Relaxed structures: Rh2In9

Films of Rh2In9 with (001) faces were cut to different thicknesses. Each has the bulk's composition, and bare surfaces. The in-plane lattice was held at the bulk's, and all atoms relaxed.

The (001) surface of Rh2In9 (P21/c), 4.8 Å film, relaxed in r2SCAN:
11
Lattice="7.0255 0 0 0 7.0542 0 0 0 17.487" pbc="T T F"
In 0.791 5.096 6.219
In 3.75 4.506 6.512
Rh 5.694 6.006 7.441
In 4.357 1.225 7.801
In 0.641 0 8.743
In 2.158 3.271 8.739
In 6.15 3.784 8.748
In 3.951 5.829 9.686
Rh 2.614 1.048 10.045
In 4.558 2.548 10.975
In 0.492 1.959 11.268

The (001) surface of Rh2In9 (P21/c), 4.8 Å film, relaxed in PBEsol:
11
Lattice="6.9679 0 0 0 7.0001 0 0 0 17.487" pbc="T T F"
In 0.826 5.061 6.262
In 3.773 4.376 6.508
Rh 5.642 5.958 7.446
In 4.361 1.248 7.85
In 0.636 0 8.743
In 2.119 3.253 8.724
In 6.121 3.747 8.763
In 3.879 5.752 9.637
Rh 2.598 1.042 10.041
In 4.467 2.624 10.978
In 0.446 1.939 11.225

The (001) surface of Rh2In9 (P21/c), 9.7 Å film, relaxed in r2SCAN:
22
Lattice="7.0255 0 0 0 7.0542 0 0 0 22.3287" pbc="T T F"
In 4.069 4.032 6.288
In 0.909 4.901 6.504
Rh 5.637 5.942 7.407
In 4.759 1.413 8.12
In 0.509 0.271 8.584
In 2.116 2.899 8.598
In 3.232 5.862 8.588
In 6.12 4.142 9.243
Rh 2.53 0.783 10.341
In 4.908 6.67 11.108
In 0.117 1.884 11.155
In 3.721 3.143 11.22
In 1.486 5.411 11.174
Rh 6.099 4.31 11.988
In 2.508 0.615 13.085
In 5.397 2.335 13.741
In 1.094 3.798 13.745
In 6.513 6.426 13.731
In 3.87 4.94 14.208
Rh 2.992 2.415 14.922
In 0.694 1.374 15.824
In 4.56 0.505 16.041

The (001) surface of Rh2In9 (P21/c), 9.7 Å film, relaxed in PBEsol:
22
Lattice="6.9679 0 0 0 7.0001 0 0 0 22.3287" pbc="T T F"
In 4.081 3.933 6.363
In 0.868 4.875 6.514
Rh 5.557 5.916 7.434
In 4.676 1.4 8.233
In 0.485 0.265 8.607
In 2.027 2.896 8.596
In 3.172 5.775 8.608
In 6.046 4.117 9.268
Rh 2.524 0.796 10.314
In 4.884 6.637 11.107
In 0.144 1.892 11.17
In 3.674 3.137 11.222
In 1.446 5.392 11.159
Rh 6.034 4.296 12.014
In 2.512 0.617 13.06
In 5.386 2.275 13.721
In 1.105 3.765 13.722
In 6.531 6.396 13.733
In 3.882 4.9 14.096
Rh 3.001 2.416 14.895
In 0.722 1.375 15.815
In 4.477 0.433 15.965

The (001) surface of Rh2In9 (P21/c), 14.5 Å film, relaxed in r2SCAN:
33
Lattice="7.0255 0 0 0 7.0542 0 0 0 27.1704" pbc="T T F"
In 3.974 4.215 6.246
In 0.783 5.013 6.384
Rh 5.567 6.072 7.402
In 4.597 1.493 7.836
In 0.49 0.366 8.525
In 2.002 3.019 8.547
In 3.224 5.86 8.733
In 6.191 4.263 9.193
Rh 2.496 0.88 10.322
In 3.843 3.148 10.936
In 5.033 6.876 11.046
In 0.096 1.987 11.094
In 1.406 5.613 11.307
Rh 6.045 4.428 11.97
In 2.559 0.862 13.079
In 3.671 4.903 13.449
In 0.962 3.527 13.585
In 5.278 2.151 13.721
In 6.391 6.192 14.091
Rh 2.905 2.626 15.201
In 0.518 1.441 15.864
In 3.917 0.178 16.125
In 1.828 5.068 16.077
In 5.106 3.906 16.235
Rh 6.453 6.174 16.848
In 2.759 2.791 17.977
In 5.726 1.194 18.437
In 6.948 4.035 18.623
In 1.433 6.688 18.646
In 4.352 5.561 19.335
Rh 3.382 0.982 19.769
In 1.141 2.041 20.786
In 4.975 2.839 20.924

The (001) surface of Rh2In9 (P21/c), 14.5 Å film, relaxed in PBEsol:
33
Lattice="6.9679 0 0 0 7.0001 0 0 0 27.1704" pbc="T T F"
In 3.981 4.04 6.368
In 0.728 4.938 6.43
Rh 5.457 6.004 7.443
In 4.541 1.455 8.113
In 1.884 2.962 8.541
In 0.453 0.312 8.55
In 3.122 5.764 8.734
In 6.06 4.208 9.242
Rh 2.452 0.862 10.327
In 3.693 3.164 10.996
In 0.054 1.955 11.093
In 4.925 6.787 11.087
In 1.34 5.545 11.279
Rh 5.953 4.373 12.007
In 2.454 0.806 13.102
In 3.655 4.903 13.514
In 0.954 3.5 13.585
In 5.221 2.097 13.656
In 6.422 6.194 14.069
Rh 2.923 2.627 15.163
In 0.568 1.455 15.891
In 3.951 0.214 16.083
In 1.854 5.045 16.078
In 5.183 3.837 16.174
Rh 6.424 6.138 16.843
In 2.816 2.792 17.928
In 5.754 1.236 18.436
In 0.024 4.038 18.63
In 1.455 6.688 18.62
In 4.335 5.546 19.058
Rh 3.419 0.996 19.727
In 1.18 2.062 20.741
In 4.895 2.96 20.802
